Relaxed point defects in Ga12P9SbAs2 (Cm)

Each is one defect in a periodic cell, named by the atoms that it adds and removes. Nearby atoms may have rearranged, and its site needn't be the most stable one. Unless it was free, the lattice is the bulk crystal's, which may come from another functional.

One Sb vacancy (As6Ga36P27Sb2, charge -2, atomic moments summing to 0.6 μB), loosely relaxed in r2SCAN+rVV10:
71
Lattice="0 11.6738 0 10.1138 5.8369 -0.0008 0.001 0 -12.8545" pbc="T T T"
Ga 5.712 5.836 -12.854
Ga 2.24 3.898 -12.844
Ga 2.244 7.805 -12.846
Ga 5.745 9.75 -12.839
Ga 5.742 13.611 -12.822
Ga 9.165 11.68 -12.485
P 2.262 3.908 -10.472
P 5.601 5.819 -10.471
P 2.242 7.744 -10.471
P 5.603 9.762 -10.466
P 2.161 11.663 -10.469
P 5.579 13.571 -10.452
Sb 8.894 8.038 -10.424
Sb 8.922 15.284 -10.426
Ga 0.761 5.791 -9.938
Ga 4.39 11.661 -9.783
Ga 4.482 3.871 -9.732
Ga 4.487 7.767 -9.733
Ga 1.226 1.978 -9.606
Ga 1.234 9.673 -9.581
Ga 7.752 12.962 -9.563
Ga 7.741 5.814 -9.523
Ga 7.76 10.376 -9.535
As 4.484 3.886 -7.265
P 1.05 5.836 -7.336
As 4.485 7.785 -7.265
As 4.48 11.675 -7.29
P 1.121 1.952 -7.215
P 7.874 5.838 -7.163
P 1.132 9.728 -7.198
P 7.864 9.779 -7.18
P 7.88 13.581 -7.197
Ga 2.167 3.944 -6.439
Ga 5.649 5.834 -6.406
Ga 2.17 7.73 -6.439
Ga 8.989 7.817 -6.439
Ga 5.658 9.74 -6.396
Ga 2.21 11.685 -6.398
Ga 5.675 13.609 -6.407
Ga 8.994 15.538 -6.434
Ga 9.016 11.68 -6.344
P 2.246 3.901 -4.046
P 5.627 5.829 -4.043
P 2.248 7.769 -4.048
P 8.997 7.793 -4.036
P 5.637 9.732 -4.028
P 2.244 11.676 -4.028
P 9.031 11.67 -3.988
P 5.639 13.6 -4.036
P 9.003 15.54 -4.032
Ga 4.505 3.874 -3.285
Ga 7.878 5.827 -3.267
Ga 4.504 7.783 -3.284
Ga 4.498 11.669 -3.262
Ga 1.137 1.955 -3.236
Ga 1.157 5.836 -3.174
Ga 1.144 9.716 -3.24
Ga 7.881 9.75 -3.194
Ga 7.877 13.587 -3.188
P 1.135 1.966 -0.859
P 7.906 5.841 -0.891
P 1.145 9.735 -0.864
As 4.539 3.877 -0.831
P 1.182 5.855 -0.817
As 4.546 7.805 -0.83
P 7.948 9.818 -0.825
As 4.503 11.683 -0.814
P 7.951 13.549 -0.819
Ga 8.991 7.821 -0.166
Ga 9.004 15.541 -0.168
Ga 2.184 11.688 -0.004

One Ga vacancy (As6Ga35P27Sb3, charge -3), relaxed in r2SCAN+rVV10:
71
Lattice="0 11.6738 0 10.1138 5.8369 -0.0008 0.001 0 -12.8545" pbc="T T T"
Ga 2.207 3.901 -12.832
Ga 5.708 5.835 -12.771
Ga 2.181 7.799 -12.806
Ga 5.697 9.712 -12.83
Ga 2.172 11.677 -12.805
Ga 5.689 13.608 -12.827
P 2.318 3.905 -10.453
P 5.593 9.678 -10.457
P 5.567 13.573 -10.457
P 5.829 5.794 -10.441
Sb 8.898 7.52 -10.391
P 2.265 7.815 -10.43
P 2.224 11.661 -10.43
Sb 8.956 11.708 -10.446
Sb 8.65 16.013 -10.301
Ga 4.567 3.951 -9.798
Ga 4.536 7.648 -9.8
Ga 4.455 11.619 -9.754
Ga 1.197 1.991 -9.622
Ga 1.277 5.843 -9.596
Ga 1.037 9.715 -9.649
Ga 7.759 9.635 -9.542
Ga 7.725 13.755 -9.537
As 4.533 3.909 -7.301
P 7.929 5.83 -7.324
As 4.524 7.741 -7.302
As 4.499 11.657 -7.281
P 1.139 1.956 -7.22
P 1.142 5.839 -7.208
P 1.11 9.721 -7.226
P 7.891 9.702 -7.173
P 7.884 13.633 -7.168
Ga 2.247 3.888 -6.422
Ga 5.788 5.829 -6.433
Ga 8.991 7.702 -6.433
Ga 2.237 7.803 -6.425
Ga 5.664 9.698 -6.428
Ga 2.199 11.663 -6.427
Ga 8.994 11.672 -6.445
Ga 5.661 13.618 -6.423
Ga 8.976 15.633 -6.412
P 5.633 5.825 -4.055
P 5.62 9.709 -4.054
P 9.012 11.67 -4.052
P 5.613 13.602 -4.052
P 2.256 3.892 -4.038
P 2.249 7.784 -4.036
P 9.02 7.782 -4.039
P 2.238 11.663 -4.035
P 9.005 15.555 -4.023
Ga 4.51 3.886 -3.271
Ga 4.503 7.759 -3.262
Ga 7.868 9.721 -3.274
Ga 4.492 11.653 -3.27
Ga 7.86 13.615 -3.259
Ga 1.146 1.945 -3.215
Ga 1.145 5.838 -3.226
Ga 7.871 5.838 -3.244
Ga 1.127 9.719 -3.196
P 7.883 5.871 -0.907
P 7.874 9.74 -0.917
P 7.87 13.652 -0.898
P 1.135 1.957 -0.841
As 4.511 3.897 -0.823
P 1.127 5.845 -0.847
As 4.489 7.765 -0.811
P 1.092 9.735 -0.814
As 4.483 11.661 -0.813
Ga 8.974 11.695 -0.185
Ga 9.003 7.824 -0.09
Ga 8.958 15.594 -0.015

One Ga vacancy (As6Ga35P27Sb3, charge -2, atomic moments summing to 0.6 μB), relaxed in r2SCAN+rVV10:
71
Lattice="0 11.6738 0 10.1138 5.8369 -0.0008 0.001 0 -12.8545" pbc="T T T"
Ga 2.191 3.895 -12.833
Ga 5.671 5.841 -12.77
Ga 2.181 7.795 -12.82
Ga 5.693 9.714 -12.839
Ga 2.192 11.675 -12.813
Ga 5.693 13.626 -12.836
P 5.576 9.679 -10.464
P 5.573 13.617 -10.462
P 2.272 3.883 -10.448
P 5.778 5.821 -10.444
Sb 8.917 7.48 -10.413
P 2.247 7.798 -10.441
P 2.281 11.652 -10.433
Sb 8.944 11.686 -10.447
Sb 8.742 16.014 -10.347
Ga 4.53 3.967 -9.787
Ga 4.506 7.665 -9.786
Ga 4.502 11.643 -9.729
Ga 1.233 1.929 -9.586
Ga 1.263 5.832 -9.582
Ga 1.11 9.722 -9.624
Ga 7.708 9.592 -9.509
Ga 7.704 13.766 -9.505
As 4.525 3.917 -7.297
P 7.928 5.84 -7.335
As 4.517 7.745 -7.296
As 4.511 11.664 -7.265
P 1.144 1.949 -7.203
P 1.141 5.837 -7.203
P 1.12 9.722 -7.217
P 7.889 9.697 -7.161
P 7.883 13.653 -7.156
Ga 2.246 3.89 -6.411
Ga 5.786 5.833 -6.439
Ga 8.996 7.699 -6.424
Ga 2.235 7.799 -6.415
Ga 5.66 9.696 -6.417
Ga 2.212 11.661 -6.415
Ga 8.998 11.678 -6.449
Ga 5.658 13.632 -6.412
Ga 8.985 15.655 -6.411
P 5.626 5.827 -4.064
P 9.004 11.67 -4.053
P 2.251 3.887 -4.033
P 2.244 7.782 -4.032
P 9.021 7.78 -4.036
P 5.62 9.713 -4.048
P 2.244 11.663 -4.029
P 5.618 13.61 -4.045
P 9.01 15.559 -4.028
Ga 4.506 3.891 -3.273
Ga 7.862 5.837 -3.272
Ga 4.501 7.761 -3.271
Ga 7.869 9.715 -3.273
Ga 4.499 11.66 -3.271
Ga 7.865 13.623 -3.261
Ga 1.145 1.94 -3.215
Ga 1.14 5.834 -3.232
Ga 1.13 9.721 -3.202
P 1.128 5.843 -0.851
P 7.844 5.859 -0.931
P 7.877 9.734 -0.905
P 7.878 13.655 -0.893
P 1.133 1.946 -0.838
As 4.494 3.901 -0.824
As 4.485 7.774 -0.822
P 1.107 9.739 -0.821
As 4.498 11.672 -0.813
Ga 8.981 11.693 -0.192
Ga 8.99 7.781 -0.141
Ga 8.969 15.616 -0.073

One interstitial P atom (As6Ga36P28Sb3, charge +1), loosely relaxed in r2SCAN+rVV10:
73
Lattice="0 11.6738 0 10.1138 5.8369 -0.0008 0.001 0 -12.8545" pbc="T T T"
Ga 5.699 9.746 -12.851
Ga 2.181 7.818 -12.825
Ga 2.202 11.697 -12.839
Ga 5.708 13.637 -12.841
P 5.41 5.913 -10.589
Sb 9.067 15.454 -10.591
P 2.279 3.971 -10.478
P 5.564 9.781 -10.476
Sb 9.008 11.592 -10.498
P 5.612 13.664 -10.466
P 2.237 7.86 -10.435
P 2.274 11.748 -10.447
Sb 8.962 7.737 -10.288
Ga 4.471 3.918 -9.733
Ga 7.429 5.461 -9.695
Ga 4.45 7.873 -9.722
Ga 4.492 11.733 -9.726
Ga 1.358 2.05 -9.532
Ga 1.281 5.892 -9.544
Ga 1.276 9.831 -9.514
Ga 7.733 13.553 -9.502
Ga 7.634 9.734 -9.44
P 9.255 6.393 -8.009
P 7.538 5.24 -7.386
As 4.581 3.943 -7.28
As 4.496 7.865 -7.276
As 4.493 11.697 -7.273
P 1.39 2.114 -7.172
P 1.173 5.881 -7.188
P 1.108 9.783 -7.169
P 7.888 13.473 -7.168
P 7.863 9.798 -7.135
Ga 5.582 5.937 -6.362
Ga 2.211 7.839 -6.388
Ga 9.246 8.083 -6.436
Ga 5.656 9.782 -6.354
Ga 9.062 11.639 -6.383
Ga 2.228 11.731 -6.369
Ga 5.667 13.623 -6.406
Ga 9.003 15.346 -6.401
Ga 2.375 4.03 -6.348
P 9.035 7.769 -4.096
P 5.623 13.626 -4.06
P 2.266 3.917 -3.999
P 5.611 5.865 -4.033
P 2.26 7.8 -4.034
P 5.624 9.75 -4.017
P 9.034 11.647 -4.018
P 2.264 11.692 -4.015
P 9.013 15.528 -4.049
Ga 7.873 5.825 -3.35
Ga 4.514 3.891 -3.281
Ga 4.495 7.817 -3.267
Ga 7.88 9.693 -3.277
Ga 4.511 11.698 -3.254
Ga 7.855 13.584 -3.295
Ga 1.148 1.958 -3.229
Ga 1.166 5.862 -3.22
Ga 1.163 9.739 -3.248
P 7.865 5.811 -0.963
P 1.146 5.868 -0.853
P 7.889 9.683 -0.892
P 1.153 9.753 -0.878
P 7.867 13.579 -0.945
P 1.131 1.965 -0.83
As 4.494 3.884 -0.842
As 4.475 7.823 -0.83
As 4.506 11.697 -0.808
Ga 9.003 15.526 -0.309
Ga 8.995 7.708 -0.176
Ga 9.007 11.648 -0.226
Ga 5.657 5.855 -0.089
Ga 2.196 3.928 0

One interstitial P atom (As6Ga36P28Sb3, charge +3), loosely relaxed in r2SCAN+rVV10:
73
Lattice="0 11.6738 0 10.1138 5.8369 -0.0008 0.001 0 -12.8545" pbc="T T T"
Ga 5.72 5.852 -12.851
Ga 5.705 13.623 -12.851
Ga 2.226 3.896 -12.849
P 5.37 9.745 -10.578
P 5.588 5.843 -10.474
P 2.291 7.841 -10.491
P 2.273 11.615 -10.487
P 5.573 13.625 -10.475
Sb 8.988 15.572 -10.48
P 2.265 3.893 -10.449
Sb 8.999 7.747 -10.445
Sb 9.018 11.735 -10.449
Ga 4.497 3.899 -9.703
Ga 4.464 7.742 -9.719
Ga 4.452 11.733 -9.71
Ga 1.403 5.925 -9.564
Ga 7.37 9.704 -9.608
Ga 1.408 1.858 -9.549
Ga 1.26 9.718 -9.523
Ga 7.639 5.791 -9.394
Ga 7.632 13.667 -9.408
P 9.677 9.754 -8.743
As 4.511 3.901 -7.255
As 4.499 7.749 -7.278
As 4.494 11.727 -7.278
P 1.155 1.939 -7.192
P 1.144 5.815 -7.205
P 1.132 9.714 -7.179
P 7.991 9.705 -7.207
P 7.868 5.806 -7.095
P 7.858 13.642 -7.105
Ga 2.253 3.884 -6.362
Ga 9.039 7.69 -6.351
Ga 2.224 7.797 -6.363
Ga 5.494 9.739 -6.402
Ga 2.217 11.637 -6.357
Ga 9.024 15.556 -6.357
Ga 5.655 5.825 -6.334
Ga 9.027 11.753 -6.344
Ga 5.649 13.649 -6.333
P 5.647 9.726 -4.069
P 2.276 3.885 -4.011
P 5.637 5.823 -4.003
P 2.269 7.777 -4.016
P 9.04 7.768 -4.006
P 2.264 11.66 -4.012
P 9.036 11.671 -3.998
P 5.63 13.625 -4.002
P 9.02 15.553 -3.994
Ga 7.879 5.831 -3.254
Ga 4.522 7.768 -3.289
Ga 7.89 9.719 -3.305
Ga 4.517 11.678 -3.29
Ga 1.181 1.942 -3.227
Ga 4.513 3.889 -3.235
Ga 1.182 5.826 -3.225
Ga 1.156 9.717 -3.224
Ga 7.871 13.608 -3.247
P 7.902 5.862 -0.881
P 1.144 9.728 -0.856
P 7.857 9.735 -0.937
P 7.889 13.618 -0.875
P 1.171 1.954 -0.846
As 4.528 3.904 -0.793
P 1.162 5.831 -0.845
As 4.5 7.771 -0.843
As 4.497 11.699 -0.846
Ga 9.032 7.833 -0.266
Ga 9.019 11.642 -0.266
Ga 9.013 15.573 -0.218
Ga 5.659 9.736 -0.095
Ga 2.201 7.794 -0.02
Ga 2.201 11.664 -0.018

One interstitial P atom (As6Ga36P28Sb3, charge -1), loosely relaxed in r2SCAN+rVV10:
73
Lattice="0 11.6738 0 10.1138 5.8369 -0.0008 0.001 0 -12.8545" pbc="T T T"
Ga 5.7 5.853 -12.851
Ga 2.163 7.798 -12.828
Ga 5.67 9.732 -12.808
Ga 5.649 13.615 -12.839
P 2.403 4.162 -10.669
P 5.657 5.894 -10.482
P 2.251 7.875 -10.451
P 2.249 11.731 -10.521
Sb 8.96 11.693 -10.483
P 5.539 13.63 -10.463
Sb 8.958 15.591 -10.457
Sb 9.086 7.82 -10.433
P 5.566 9.74 -10.44
Ga 1.481 2.223 -9.841
Ga 4.54 3.965 -9.752
Ga 4.47 7.78 -9.732
Ga 4.426 11.678 -9.702
Ga 1.26 5.918 -9.6
Ga 7.693 9.719 -9.493
Ga 1.239 9.821 -9.521
Ga 7.656 13.633 -9.495
Ga 7.749 5.897 -9.437
P 2.172 2.161 -7.683
P 0.445 0.878 -7.416
As 4.515 3.93 -7.298
As 4.487 7.732 -7.272
P 1.053 5.82 -7.241
P 1.066 9.438 -7.192
P 7.843 9.686 -7.152
As 4.33 11.591 -7.236
P 7.75 13.557 -7.163
P 7.793 5.75 -7.118
Ga 2.213 4.02 -6.427
Ga 5.635 5.801 -6.381
Ga 2.218 7.632 -6.399
Ga 5.609 9.706 -6.41
Ga 8.932 11.647 -6.434
Ga 5.509 13.562 -6.436
Ga 8.937 15.473 -6.429
Ga 8.866 7.722 -6.312
Ga 2.036 11.347 -6.264
P 2.211 3.885 -4.068
P 8.953 11.661 -4.053
P 5.56 13.59 -4.076
P 5.578 5.826 -4.035
P 2.23 7.757 -4.041
P 8.951 7.782 -3.982
P 5.581 9.694 -4.045
P 2.211 11.631 -3.961
P 8.965 15.542 -4.043
Ga 1.105 1.938 -3.255
Ga 4.473 3.87 -3.309
Ga 1.095 5.837 -3.276
Ga 7.821 5.815 -3.276
Ga 7.806 9.725 -3.256
Ga 4.48 11.64 -3.271
Ga 7.802 13.609 -3.295
Ga 4.466 7.762 -3.247
Ga 1.094 9.683 -3.223
P 1.133 1.984 -0.878
As 4.519 3.905 -0.874
P 1.081 5.889 -0.916
P 7.872 5.863 -0.92
P 1.094 9.725 -0.857
P 7.838 9.741 -0.903
P 7.823 13.636 -0.928
As 4.47 7.79 -0.802
As 4.479 11.664 -0.827
Ga 8.992 7.811 -0.175
Ga 8.952 11.693 -0.215
Ga 8.954 15.575 -0.193
Ga 2.209 3.984 -0.132
Ga 2.17 11.677 -0.025

One interstitial P atom (As6Ga36P28Sb3, charge -3), loosely relaxed in r2SCAN+rVV10:
73
Lattice="0 11.6738 0 10.1138 5.8369 -0.0008 0.001 0 -12.8545" pbc="T T T"
Ga 5.667 13.622 -12.853
Ga 2.181 3.952 -12.766
Ga 5.784 5.85 -12.842
Ga 2.21 7.823 -12.843
Ga 9.023 8.016 -12.811
Ga 5.705 9.786 -12.842
Ga 2.078 11.708 -12.711
Sb 9.455 6.369 -10.853
P 9.458 9.349 -10.679
P 5.661 5.827 -10.467
P 2.369 7.846 -10.476
P 5.699 9.723 -10.486
Sb 9.108 11.824 -10.501
P 5.545 13.585 -10.465
P 2.387 3.971 -10.406
P 2.329 11.692 -10.355
Sb 8.907 15.309 -10.432
Ga 4.558 7.807 -9.786
Ga 4.576 3.925 -9.728
Ga 4.533 11.603 -9.731
Ga 1.065 2.125 -9.621
Ga 1.388 5.942 -9.582
Ga 1.247 9.713 -9.609
Ga 7.617 8.983 -9.367
Ga 7.556 13.444 -9.36
Ga 7.493 6.59 -9.271
As 4.518 3.906 -7.266
As 4.537 7.805 -7.291
As 4.512 11.679 -7.256
P 1.081 1.999 -7.229
P 1.171 5.896 -7.199
P 1.143 9.74 -7.216
P 7.886 5.866 -7.103
P 7.908 9.756 -7.15
P 7.85 13.621 -7.074
Ga 2.213 3.916 -6.42
Ga 5.662 5.854 -6.369
Ga 2.262 7.828 -6.378
Ga 5.693 9.744 -6.378
Ga 2.196 11.719 -6.438
Ga 9.041 11.689 -6.424
Ga 9.02 15.582 -6.444
Ga 8.99 7.819 -6.332
Ga 5.617 13.628 -6.344
P 9.012 15.556 -4.062
P 2.244 3.907 -4.036
P 5.592 5.84 -4.028
P 2.268 7.819 -4.002
P 9 7.781 -3.969
P 5.626 9.745 -4.021
P 2.23 11.707 -4.038
P 9.032 11.677 -4.042
P 5.583 13.624 -4.01
Ga 7.849 13.619 -3.311
Ga 1.143 1.973 -3.165
Ga 4.48 3.905 -3.227
Ga 7.833 5.797 -3.243
Ga 1.163 5.861 -3.217
Ga 4.518 7.798 -3.233
Ga 7.872 9.747 -3.244
Ga 1.129 9.761 -3.201
Ga 4.471 11.675 -3.228
P 7.811 13.673 -0.978
P 7.93 5.919 -0.922
P 7.876 9.842 -0.905
P 1.141 2.023 -0.8
As 4.493 3.938 -0.783
P 1.141 5.882 -0.846
As 4.535 7.806 -0.795
P 1.101 9.755 -0.82
As 4.411 11.693 -0.781
Ga 8.982 11.816 -0.213
Ga 8.94 15.575 -0.156

One interstitial P atom (As6Ga36P28Sb3, charge +2, atomic moments summing to 0.6 μB), loosely relaxed in r2SCAN+rVV10:
73
Lattice="0 11.6738 0 10.1138 5.8369 -0.0008 0.001 0 -12.8545" pbc="T T T"
Ga 2.203 11.662 -12.851
Ga 2.228 3.899 -12.848
Ga 5.718 5.844 -12.84
Ga 5.711 13.622 -12.841
Sb 9.093 11.814 -10.551
P 2.338 3.899 -10.456
P 5.609 5.847 -10.461
Sb 9.037 7.686 -10.535
P 2.356 7.874 -10.478
P 5.563 9.728 -10.526
P 2.327 11.595 -10.47
P 5.591 13.596 -10.463
Sb 8.989 15.571 -10.478
Ga 4.551 3.892 -9.693
Ga 4.528 7.782 -9.689
Ga 4.51 11.668 -9.681
Ga 1.438 1.848 -9.561
Ga 1.457 5.953 -9.562
Ga 1.268 9.722 -9.515
Ga 7.653 5.798 -9.381
Ga 7.65 13.654 -9.401
Ga 7.438 9.649 -9.289
P 9.79 9.76 -9.273
P 1.125 1.941 -7.205
As 4.499 3.894 -7.249
P 1.118 5.828 -7.21
As 4.47 7.774 -7.245
P 1.126 9.721 -7.171
As 4.476 11.683 -7.24
P 7.86 5.831 -7.087
P 7.855 13.63 -7.102
P 7.756 9.719 -6.998
Ga 2.216 3.889 -6.385
Ga 5.63 5.839 -6.353
Ga 2.193 7.775 -6.365
Ga 9.004 7.772 -6.392
Ga 2.194 11.669 -6.364
Ga 8.989 11.684 -6.404
Ga 5.629 13.622 -6.353
Ga 9.015 15.564 -6.376
Ga 5.521 9.724 -6.288
P 2.257 3.887 -4.021
P 5.608 5.832 -4.014
P 2.247 7.777 -4.008
P 9.017 7.777 -4.024
P 5.576 9.724 -3.969
P 2.241 11.667 -4.007
P 9.013 11.667 -4.033
P 5.606 13.61 -4.014
P 9.005 15.557 -4.012
Ga 4.504 3.885 -3.251
Ga 7.856 5.835 -3.284
Ga 7.851 9.723 -3.314
Ga 7.854 13.609 -3.283
Ga 1.155 1.946 -3.23
Ga 1.153 5.828 -3.235
Ga 4.486 7.76 -3.24
Ga 1.138 9.721 -3.225
Ga 4.479 11.684 -3.24
P 1.171 5.84 -0.853
P 7.886 5.854 -0.915
P 1.142 9.73 -0.852
P 7.869 9.741 -0.95
P 7.881 13.63 -0.914
P 1.172 1.951 -0.847
As 4.527 3.898 -0.801
As 4.505 7.774 -0.802
As 4.499 11.693 -0.802
Ga 9.019 7.818 -0.302
Ga 9.018 11.665 -0.307
Ga 9.004 15.578 -0.225
Ga 5.697 9.733 -0.058
Ga 2.205 7.8 -0.002

One interstitial P atom (As6Ga36P28Sb3, charge -2, atomic moments summing to 0.5 μB), loosely relaxed in r2SCAN+rVV10:
73
Lattice="0 11.6738 0 10.1138 5.8369 -0.0008 0.001 0 -12.8545" pbc="T T T"
Ga 2.193 3.946 -12.787
Ga 5.765 5.848 -12.847
Ga 2.201 7.833 -12.843
Ga 9.002 7.956 -12.828
Ga 5.701 9.772 -12.84
Ga 2.128 11.722 -12.72
Sb 9.452 6.363 -10.801
P 9.414 9.298 -10.644
P 5.642 5.832 -10.472
P 2.359 7.852 -10.474
P 5.679 9.721 -10.483
Sb 9.105 11.788 -10.499
P 5.573 13.602 -10.475
Sb 9.008 15.286 -10.517
P 2.397 3.978 -10.424
P 2.355 11.749 -10.36
Ga 4.536 7.804 -9.791
Ga 4.576 3.922 -9.723
Ga 4.557 11.629 -9.725
Ga 1.091 2.158 -9.581
Ga 1.394 5.938 -9.582
Ga 1.313 9.754 -9.591
Ga 7.576 13.504 -9.364
Ga 7.577 8.975 -9.337
Ga 7.467 6.561 -9.246
As 4.51 3.913 -7.261
As 4.518 7.809 -7.298
As 4.515 11.67 -7.257
P 1.07 1.998 -7.207
P 1.164 5.884 -7.207
P 1.145 9.752 -7.212
P 7.868 5.857 -7.079
P 7.883 9.757 -7.137
P 7.851 13.622 -7.075
Ga 2.211 3.913 -6.406
Ga 5.639 5.863 -6.359
Ga 2.249 7.821 -6.383
Ga 5.677 9.736 -6.357
Ga 2.205 11.726 -6.429
Ga 9.036 11.681 -6.421
Ga 5.613 13.628 -6.354
Ga 9.021 15.583 -6.437
Ga 8.975 7.821 -6.328
P 9.015 15.562 -4.061
P 2.241 3.903 -4.024
P 5.58 5.849 -4.022
P 2.255 7.819 -4.011
P 8.995 7.78 -3.969
P 5.617 9.74 -4.003
P 2.235 11.716 -4.033
P 9.031 11.677 -4.039
P 5.585 13.629 -4.018
Ga 7.826 5.804 -3.27
Ga 7.849 13.621 -3.319
Ga 1.131 1.972 -3.161
Ga 4.482 3.907 -3.23
Ga 1.162 5.862 -3.216
Ga 4.498 7.8 -3.224
Ga 7.867 9.745 -3.24
Ga 1.138 9.767 -3.215
Ga 4.478 11.68 -3.228
P 7.828 13.66 -0.985
P 7.902 5.898 -0.949
P 7.875 9.818 -0.892
P 1.13 2.01 -0.788
As 4.494 3.934 -0.789
P 1.149 5.883 -0.845
As 4.519 7.801 -0.788
P 1.131 9.779 -0.838
As 4.442 11.698 -0.782
Ga 8.99 11.792 -0.222
Ga 8.966 15.577 -0.239
Ga 5.681 13.633 -0.008

One interstitial As atom (As7Ga36P27Sb3, charge +1), relaxed in r2SCAN+rVV10:
73
Lattice="0 11.6738 0 10.1138 5.8369 -0.0008 0.001 0 -12.8545" pbc="T T T"
Ga 2.17 3.87 -12.824
Ga 5.631 5.793 -12.847
Ga 5.649 9.701 -12.836
Ga 2.147 11.65 -12.843
As 7.613 7.612 -10.98
Sb 9.828 8.987 -10.973
P 5.539 5.825 -10.47
P 2.279 7.822 -10.471
P 5.442 9.838 -10.472
P 2.158 11.711 -10.45
Sb 9.011 11.73 -10.468
P 5.552 13.614 -10.475
Sb 8.98 15.503 -10.496
P 2.432 3.948 -10.427
Ga 4.576 3.897 -9.65
Ga 4.474 7.808 -9.735
Ga 4.369 11.748 -9.707
Ga 1.362 5.872 -9.55
Ga 7.71 5.782 -9.482
Ga 1.256 9.725 -9.54
Ga 7.54 9.652 -9.487
Ga 1.379 2.003 -9.428
Ga 7.597 13.624 -9.404
As 4.473 7.769 -7.283
As 4.467 11.677 -7.262
As 4.503 3.869 -7.223
P 1.129 5.828 -7.197
P 7.871 5.835 -7.164
P 1.122 9.715 -7.189
P 7.849 9.701 -7.178
P 1.131 1.94 -7.13
P 7.834 13.612 -7.109
Ga 2.212 3.9 -6.366
Ga 5.638 5.837 -6.404
Ga 2.201 7.771 -6.376
Ga 8.993 7.772 -6.418
Ga 5.612 9.714 -6.408
Ga 2.206 11.648 -6.363
Ga 9 11.658 -6.439
Ga 9.002 15.558 -6.424
Ga 5.616 13.595 -6.338
P 5.576 5.819 -4.063
P 5.564 9.717 -4.058
P 8.989 11.649 -4.06
P 8.995 15.527 -4.06
P 2.223 3.869 -4.009
P 2.226 7.758 -4.015
P 8.963 7.76 -4.04
P 2.22 11.646 -4.01
P 5.579 13.592 -4.01
Ga 4.475 3.875 -3.269
Ga 7.818 5.781 -3.346
Ga 4.478 7.764 -3.271
Ga 7.804 9.728 -3.325
Ga 7.832 13.59 -3.304
Ga 1.107 1.917 -3.246
Ga 1.118 5.812 -3.225
Ga 1.119 9.701 -3.228
Ga 4.462 11.654 -3.242
P 7.786 5.725 -0.992
P 7.803 9.742 -0.967
P 1.084 1.904 -0.851
P 1.108 9.701 -0.854
P 7.835 13.598 -0.947
As 4.454 3.855 -0.829
P 1.109 5.811 -0.841
As 4.473 7.756 -0.819
As 4.454 11.66 -0.799
Ga 8.86 7.704 -0.419
Ga 8.959 11.671 -0.237
Ga 8.967 15.518 -0.238
Ga 2.17 7.763 0
Ga 5.665 13.604 -0.003

One interstitial As atom (As7Ga36P27Sb3, charge +3), loosely relaxed in r2SCAN+rVV10:
73
Lattice="0 11.6738 0 10.1138 5.8369 -0.0008 0.001 0 -12.8545" pbc="T T T"
Ga 5.69 9.745 -12.854
Ga 2.196 11.691 -12.851
Ga 5.701 13.646 -12.851
P 5.419 5.857 -10.562
P 2.308 3.991 -10.516
P 2.297 7.711 -10.511
Sb 8.998 7.88 -10.475
P 5.559 9.742 -10.477
Sb 8.978 11.695 -10.482
P 5.57 13.63 -10.474
Sb 8.987 15.523 -10.473
P 2.24 11.689 -10.436
Ga 4.476 3.874 -9.718
Ga 4.469 7.831 -9.712
Ga 4.482 11.687 -9.694
Ga 1.398 2.108 -9.584
Ga 7.427 5.842 -9.58
Ga 1.396 9.591 -9.572
Ga 1.249 5.844 -9.533
Ga 7.622 9.8 -9.414
Ga 7.629 13.587 -9.407
As 9.869 5.874 -8.732
As 4.495 3.878 -7.277
As 4.496 7.832 -7.278
As 4.507 11.694 -7.253
P 1.136 1.945 -7.205
P 1.118 5.839 -7.187
P 7.93 5.839 -7.176
P 1.14 9.728 -7.196
P 7.848 9.771 -7.112
P 7.854 13.607 -7.106
Ga 2.23 3.941 -6.361
Ga 5.53 5.853 -6.393
Ga 2.225 7.744 -6.359
Ga 2.257 11.678 -6.358
Ga 9.009 11.685 -6.362
Ga 9.006 15.501 -6.352
Ga 8.999 7.873 -6.347
Ga 5.639 9.763 -6.338
Ga 5.644 13.623 -6.338
P 5.634 5.845 -4.06
P 2.256 3.901 -4.017
P 2.255 7.786 -4.015
P 9.018 7.8 -4.001
P 5.61 9.746 -4.007
P 2.258 11.681 -4.012
P 9.006 11.68 -4.002
P 5.617 13.618 -4.007
P 9.022 15.567 -4.007
Ga 4.509 3.892 -3.288
Ga 7.875 5.845 -3.3
Ga 4.507 7.795 -3.288
Ga 7.851 9.739 -3.257
Ga 7.859 13.629 -3.263
Ga 1.162 1.951 -3.232
Ga 1.14 5.844 -3.234
Ga 1.162 9.737 -3.232
Ga 4.494 11.684 -3.235
P 1.148 1.957 -0.853
P 1.126 5.849 -0.869
P 7.856 5.859 -0.934
P 1.155 9.745 -0.853
P 7.871 9.748 -0.887
P 7.879 13.654 -0.895
As 4.498 3.898 -0.845
As 4.493 7.813 -0.846
As 4.504 11.699 -0.788
Ga 9.007 7.778 -0.274
Ga 9.016 15.617 -0.272
Ga 8.995 11.698 -0.222
Ga 5.662 5.857 -0.079
Ga 2.195 3.919 -0.046
Ga 2.194 7.781 -0.041
